Relaxed point defects in Te9Al5Mg3Bi (Pm)

Each is one defect in a periodic cell, named by the atoms that it adds and removes. Nearby atoms may have rearranged, and its site needn't be the most stable one. Unless it was free, the lattice is the bulk crystal's, which may come from another functional.

Br in place of one Te atom (Al20Bi4BrMg12Te35, charge +1), relaxed in r2SCAN+rVV10:
72
Lattice="7.4451 -8.5797 -0.0064 7.4451 8.5797 -0.0064 -0.0154 0 17.656" pbc="T T T"
Te 11.191 -2.296 -0.008
Te 7.503 4.088 0.018
Te 7.464 -4.353 0.056
Te 3.753 -2.37 0.118
Te 3.627 2.001 0.092
Br 7.689 8.151 0.175
Te 11.325 1.795 0.349
Al 9.713 -0.199 1.004
Al 6.268 6.233 1.02
Al 9.811 -4.368 1.16
Al 6.273 -2.347 1.191
Al 2.568 -0.23 1.227
Al 6.121 2.034 1.165
Al 9.987 4.046 1.242
Al 12.195 0.593 2.755
Te 6.071 6.805 3.494
Te 9.767 -0.001 3.604
Te 9.876 -4.268 3.721
Te 6.232 -2.021 3.732
Te 2.413 0.005 3.741
Te 6.154 2.302 3.698
Te 9.86 4.304 3.767
Te 6.215 -6.268 3.854
Mg 4.933 0.141 5.209
Mg 4.856 4.48 5.198
Mg 8.751 -6.384 5.338
Mg 4.927 -4.111 5.277
Mg 8.67 -2.184 5.319
Mg 8.573 2.228 5.276
Mg 8.742 6.481 5.305
Mg 12.575 0.505 5.962
Te 11.211 -1.898 6.741
Te 7.349 4.417 6.735
Te 7.426 -4.271 6.843
Te 3.759 -1.987 6.82
Te 7.436 0.03 6.763
Te 3.778 2.291 6.8
Te 0.192 0.039 6.938
Te 10.983 2.47 6.937
Al 11.16 -2.084 9.299
Al 7.563 0.06 9.292
Al 3.719 2.191 9.334
Al 7.543 4.375 9.276
Al 7.562 -4.237 9.361
Al 3.731 -2.096 9.354
Al 0.143 0.049 9.465
Al 11.121 2.214 9.46
Te 6.246 -2.081 10.348
Te 6.252 2.208 10.303
Te 6.215 6.481 10.35
Te 6.227 -6.376 10.378
Bi 10.018 -4.236 10.521
Bi 9.979 0.021 10.541
Bi 2.602 0.05 10.584
Bi 9.955 4.385 10.564
Mg 6.18 -6.405 13.245
Mg 6.183 -2.124 13.224
Mg 6.206 2.158 13.183
Mg 6.185 6.456 13.224
Al 10.007 -4.244 13.295
Al 10.005 0.018 13.302
Al 2.564 0.052 13.333
Al 9.977 4.354 13.32
Te 8.761 -6.385 14.27
Te 4.906 -4.264 14.339
Te 8.762 -2.112 14.27
Te 4.939 0.031 14.335
Te 12.376 0.018 14.336
Te 8.775 2.172 14.264
Te 4.94 4.292 14.315
Te 8.75 6.496 14.296
Te 7.26 -0.103 17.637

Br in place of one Te atom (Al20Bi4BrMg12Te35, charge -1), relaxed in r2SCAN+rVV10:
72
Lattice="7.4451 -8.5797 -0.0064 7.4451 8.5797 -0.0064 -0.0154 0 17.656" pbc="T T T"
Te 7.49 -8.523 0.149
Te 7.504 -4.244 0.133
Te 11.232 -2.101 0.137
Te 7.496 0.035 0.113
Te 3.772 2.179 0.133
Te 7.525 4.377 0.132
Te 3.758 -2.097 0.152
Te 11.209 2.226 0.168
Al 6.277 2.207 1.216
Al 6.251 -6.377 1.295
Al 9.992 -4.248 1.276
Al 6.246 -2.107 1.265
Al 2.533 0.047 1.298
Al 9.988 0.051 1.262
Al 9.981 4.366 1.343
Al 6.251 6.492 1.307
Te 6.359 2.356 3.736
Te 6.27 -6.364 3.82
Te 10.007 -4.305 3.805
Te 6.256 -2.044 3.793
Te 2.538 0.016 3.833
Te 9.973 0.034 3.779
Te 6.26 6.543 3.838
Te 10 4.378 3.894
Mg 5.079 0.284 5.105
Mg 5.078 -4.182 5.324
Mg 8.782 -2.179 5.277
Mg 8.777 2.169 5.348
Mg 8.755 -6.437 5.377
Mg 12.406 0.1 5.356
Mg 5.04 4.403 5.361
Mg 8.711 6.491 5.421
Te 7.53 -0.048 6.728
Te 7.437 -8.557 6.886
Te 7.478 -4.291 6.874
Te 11.181 -2.078 6.877
Te 3.778 2.279 6.921
Te 11.202 2.273 6.876
Te 7.477 4.289 6.969
Te 3.783 -1.992 7.092
Al 4.596 0.34 8.373
Al 6.948 -0.184 9.243
Al 7.566 -4.495 9.425
Al 10.771 -2.309 9.413
Al 0.066 -0.07 9.435
Al 10.967 1.987 9.393
Al 7.397 4.421 9.51
Al 3.56 -2.249 9.691
Te 6.06 -6.571 10.373
Bi 10.081 -4.766 10.403
Bi 9.506 -0.065 10.443
Te 5.986 6.51 10.382
Te 6.148 -2.485 10.468
Bi 2.572 0.21 10.493
Br 6.182 2.608 10.622
Bi 9.829 4.135 10.648
Al 9.86 -4.268 13.099
Mg 6.081 -6.421 13.225
Al 2.454 0.027 13.232
Al 9.787 0 13.203
Mg 6.096 2.305 13.229
Mg 6.056 6.46 13.231
Mg 6.096 -2.165 13.266
Al 9.875 4.273 13.383
Te 4.858 0.068 14.221
Te 8.664 -6.422 14.256
Te 8.666 -2.162 14.281
Te 12.169 0.034 14.258
Te 8.658 6.473 14.262
Te 4.811 -4.29 14.406
Te 8.628 2.134 14.35
Te 4.742 4.356 14.361

Br in place of one Te atom (Al20Bi4BrMg12Te35, atomic moments summing to 0.5 μB), loosely relaxed in r2SCAN+rVV10:
72
Lattice="7.4451 -8.5797 -0.0064 7.4451 8.5797 -0.0064 -0.0154 0 17.656" pbc="T T T"
Te 14.7 -0.002 0.004
Te 7.435 -4.317 0.137
Te 3.771 -2.21 0.093
Te 11.115 -2.161 0.137
Te 7.422 -0.002 0.129
Te 11.114 2.148 0.136
Te 3.753 2.169 0.122
Te 7.426 4.305 0.137
Al 6.147 -6.465 1.228
Al 6.185 -2.172 1.244
Al 9.899 -0.006 1.248
Al 9.919 4.309 1.243
Al 6.147 6.457 1.229
Al 9.92 -4.324 1.251
Al 2.402 -0.029 1.252
Al 6.182 2.158 1.251
Te 6.27 -6.455 3.772
Te 9.919 -4.307 3.793
Te 6.162 -2.108 3.787
Te 9.905 0.02 3.782
Te 6.164 2.141 3.793
Te 9.919 4.345 3.786
Te 6.27 6.485 3.772
Br 2.522 0.029 3.905
Mg 4.976 -4.311 5.252
Mg 8.677 -2.131 5.283
Mg 12.387 0.019 5.257
Mg 8.68 2.181 5.283
Mg 4.975 4.352 5.26
Mg 8.718 -6.403 5.382
Mg 4.974 0.022 5.385
Mg 8.718 6.45 5.376
Te 7.444 -8.562 6.822
Te 7.432 -4.264 6.842
Te 3.756 -2.143 6.835
Te 11.171 -2.118 6.82
Te 7.463 0.022 6.845
Te 3.756 2.182 6.842
Te 11.173 2.16 6.818
Te 7.432 4.309 6.844
Al 11.142 -2.123 9.348
Al 11.143 2.156 9.346
Al 7.535 -4.274 9.356
Al 3.695 -2.127 9.372
Al 0.107 0.014 9.353
Al 7.535 0.016 9.357
Al 3.697 2.162 9.378
Al 7.534 4.308 9.358
Te 6.218 -6.428 10.359
Te 6.213 -2.129 10.374
Te 6.215 2.162 10.378
Te 6.215 6.459 10.365
Bi 9.976 0.017 10.548
Bi 9.977 4.3 10.548
Bi 9.976 -4.266 10.551
Bi 2.536 0.016 10.567
Mg 6.15 -6.44 13.225
Mg 6.151 -2.137 13.233
Mg 6.153 2.151 13.237
Mg 6.147 6.452 13.232
Al 9.968 -4.281 13.307
Al 2.523 0.008 13.327
Al 9.968 0.01 13.303
Al 9.969 4.297 13.304
Te 8.728 -6.425 14.284
Te 4.897 -4.292 14.337
Te 8.729 -2.136 14.28
Te 8.728 2.154 14.282
Te 4.895 4.3 14.344
Te 8.728 6.44 14.283
Te 4.893 0.007 14.356
Te 12.327 0.01 14.355

Br in place of one Te atom (Al20Bi4BrMg12Te35, charge +1), relaxed in HSE06:
72
Lattice="7.4451 -8.5797 -0.0064 7.4451 8.5797 -0.0064 -0.0154 0 17.656" pbc="T T T"
Te 7.435 0 0.148
Te 7.443 -8.578 0.199
Te 7.43 -4.275 0.163
Te 3.704 -2.135 0.2
Te 11.164 -2.149 0.169
Te 3.702 2.136 0.201
Te 11.161 2.15 0.17
Te 7.43 4.274 0.164
Al 2.47 0 1.242
Al 6.189 -6.41 1.297
Al 9.902 -4.276 1.291
Al 6.202 -2.128 1.298
Al 9.918 -0.001 1.28
Al 6.201 2.128 1.298
Al 9.903 4.279 1.291
Al 6.192 6.411 1.297
Br 2.47 0.002 3.609
Te 6.246 -6.462 3.821
Te 9.902 -4.317 3.814
Te 6.163 -2.128 3.824
Te 9.896 0.002 3.801
Te 6.163 2.13 3.824
Te 9.904 4.318 3.814
Te 6.245 6.464 3.821
Mg 4.948 -4.323 5.278
Mg 8.682 -2.147 5.302
Mg 12.356 0.001 5.286
Mg 8.682 2.149 5.303
Mg 4.946 4.326 5.277
Mg 8.638 -6.341 5.438
Mg 5.045 0.001 5.421
Mg 8.636 6.338 5.44
Te 3.713 -2.136 6.779
Te 11.166 -2.146 6.81
Te -0.004 -0.001 6.783
Te 3.713 2.137 6.779
Te 11.166 2.148 6.81
Te 7.387 -4.232 6.853
Te 7.488 0.001 6.855
Te 7.385 4.233 6.853
Al 3.67 -2.133 9.325
Al 11.134 -2.138 9.336
Al 0.096 0.001 9.317
Al 3.67 2.134 9.326
Al 11.134 2.138 9.335
Al 7.518 -4.282 9.363
Al 7.523 0.001 9.369
Al 7.519 4.283 9.364
Te 6.208 -6.447 10.328
Te 6.18 -2.142 10.341
Te 6.18 2.143 10.341
Te 6.209 6.448 10.327
Bi 9.975 -4.289 10.51
Bi 2.519 0 10.526
Bi 9.972 0.001 10.533
Bi 9.975 4.291 10.51
Mg 6.143 -6.442 13.197
Mg 6.139 -2.143 13.204
Mg 6.138 2.143 13.204
Mg 6.143 6.443 13.196
Al 9.973 -4.293 13.259
Al 2.52 0.001 13.282
Al 9.972 0.001 13.276
Al 9.973 4.294 13.259
Te 8.731 -6.432 14.224
Te 8.732 -2.15 14.217
Te 8.731 2.151 14.217
Te 8.731 6.433 14.223
Te 4.886 -4.293 14.31
Te 4.88 0 14.32
Te 12.331 0 14.32
Te 4.887 4.294 14.31

Br in place of one Te atom (Al20Bi4BrMg12Te35, atomic moments summing to 0.5 μB), relaxed in HSE06:
72
Lattice="7.4451 -8.5797 -0.0064 7.4451 8.5797 -0.0064 -0.0154 0 17.656" pbc="T T T"
Te 14.667 0.002 0.068
Te 7.436 -4.314 0.179
Te 3.79 -2.221 0.154
Te 11.113 -2.153 0.188
Te 7.418 -0.002 0.176
Te 11.113 2.145 0.185
Te 3.771 2.19 0.184
Te 7.428 4.309 0.183
Al 6.141 -6.453 1.274
Al 9.918 -4.315 1.289
Al 6.199 -2.176 1.293
Al 2.399 -0.027 1.262
Al 9.892 -0.003 1.288
Al 6.195 2.164 1.299
Al 9.919 4.306 1.281
Al 6.141 6.453 1.275
Te 6.27 -6.46 3.811
Te 9.921 -4.314 3.825
Te 6.163 -2.11 3.83
Te 9.904 0.016 3.815
Te 6.168 2.14 3.836
Te 9.92 4.349 3.817
Te 6.27 6.492 3.812
Br 2.52 0.027 3.917
Mg 4.973 -4.314 5.255
Mg 8.68 -2.137 5.285
Mg 12.381 0.019 5.264
Mg 8.684 2.18 5.285
Mg 4.973 4.352 5.263
Mg 8.718 -6.409 5.394
Mg 4.965 0.02 5.394
Mg 8.718 6.451 5.388
Te 7.43 -8.562 6.808
Te 7.428 -4.265 6.822
Te 3.759 -2.155 6.822
Te 11.171 -2.122 6.801
Te 7.46 0.021 6.821
Te 3.761 2.192 6.829
Te 11.173 2.161 6.798
Te 7.431 4.304 6.824
Al 7.531 -4.275 9.332
Al 11.149 -2.125 9.323
Al 0.1 0.015 9.332
Al 7.532 0.016 9.331
Al 11.146 2.156 9.32
Al 7.531 4.307 9.334
Al 3.699 -2.127 9.35
Al 3.701 2.16 9.356
Te 6.216 -6.425 10.338
Te 6.219 6.457 10.345
Te 6.214 -2.13 10.352
Te 6.216 2.161 10.354
Bi 9.977 -4.268 10.523
Bi 2.532 0.015 10.542
Bi 9.975 0.016 10.521
Bi 9.977 4.299 10.519
Mg 6.149 -6.438 13.202
Mg 6.149 -2.139 13.212
Mg 6.148 2.154 13.216
Mg 6.148 6.451 13.21
Al 9.972 -4.28 13.271
Al 2.528 0.008 13.292
Al 9.972 0.009 13.267
Al 9.972 4.295 13.267
Te 8.733 -6.426 14.239
Te 8.733 -2.135 14.236
Te 8.733 2.153 14.238
Te 8.735 6.44 14.238
Te 4.89 -4.29 14.306
Te 4.892 0.006 14.327
Te 12.327 0.008 14.318
Te 4.889 4.304 14.314

Br in place of one Te atom (Al20Bi4BrMg12Te35, charge -1), relaxed in HSE06:
72
Lattice="7.4451 -8.5797 -0.0064 7.4451 8.5797 -0.0064 -0.0154 0 17.656" pbc="T T T"
Te 7.481 -4.347 0.209
Te 11.07 -2.183 0.211
Te 7.41 0 0.212
Te 3.763 2.125 0.215
Te 11.066 2.148 0.205
Te 7.436 4.345 0.208
Al 6.114 -6.481 1.229
Al 9.958 4.36 1.243
Al 6.123 6.518 1.219
Al 9.958 -4.395 1.295
Al 6.201 -2.218 1.268
Al 2.184 -0.302 1.34
Al 9.884 -0.013 1.277
Al 6.158 2.191 1.288
Te 6.313 -6.47 3.783
Te 9.934 -4.307 3.846
Te 6.161 -2.083 3.82
Te 9.903 0.031 3.812
Te 6.185 2.153 3.84
Te 9.936 4.412 3.796
Te 6.322 6.532 3.774
Br 2.589 0.111 4.198
Mg 4.994 -4.317 5.201
Mg 12.394 0.025 5.222
Mg 8.696 2.225 5.242
Mg 5.006 4.385 5.226
Mg 8.674 -2.133 5.255
Mg 8.771 -6.417 5.44
Mg 8.784 6.541 5.383
Mg 4.957 0.053 5.451
Te 7.435 -4.262 6.823
Te 11.177 -2.109 6.795
Te 7.477 0.044 6.813
Te 14.851 0.032 6.839
Te 11.182 2.17 6.781
Te 7.46 4.354 6.806
Te 3.808 -2.178 6.874
Te 3.809 2.259 6.915
Al 7.532 -4.277 9.33
Al 11.148 -2.128 9.313
Al 7.518 0.016 9.316
Al 11.141 2.165 9.301
Al 7.528 4.313 9.314
Al 3.706 -2.13 9.384
Al 0.094 0.014 9.355
Al 3.717 2.18 9.418
Te 6.209 -6.422 10.338
Te 6.225 -2.13 10.366
Te 6.239 2.166 10.382
Te 6.212 6.448 10.354
Bi 9.966 -4.25 10.549
Bi 9.962 0.018 10.49
Bi 9.964 4.293 10.521
Bi 2.53 0.018 10.562
Mg 6.149 -6.463 13.19
Mg 6.146 -2.145 13.219
Al 9.952 0.004 13.228
Mg 6.147 2.153 13.236
Mg 6.144 6.436 13.217
Al 9.96 -4.274 13.292
Al 2.524 0.004 13.307
Al 9.965 4.281 13.263
Te 8.724 -6.43 14.25
Te 8.723 -2.126 14.247
Te 8.732 2.143 14.241
Te 8.735 6.429 14.247
Te 4.894 -4.313 14.271
Te 4.891 -0.001 14.333
Te 12.297 -0.005 14.286
Te 4.88 4.299 14.329
Te 14.383 0.031 17.49
Te 3.918 -2.38 17.633
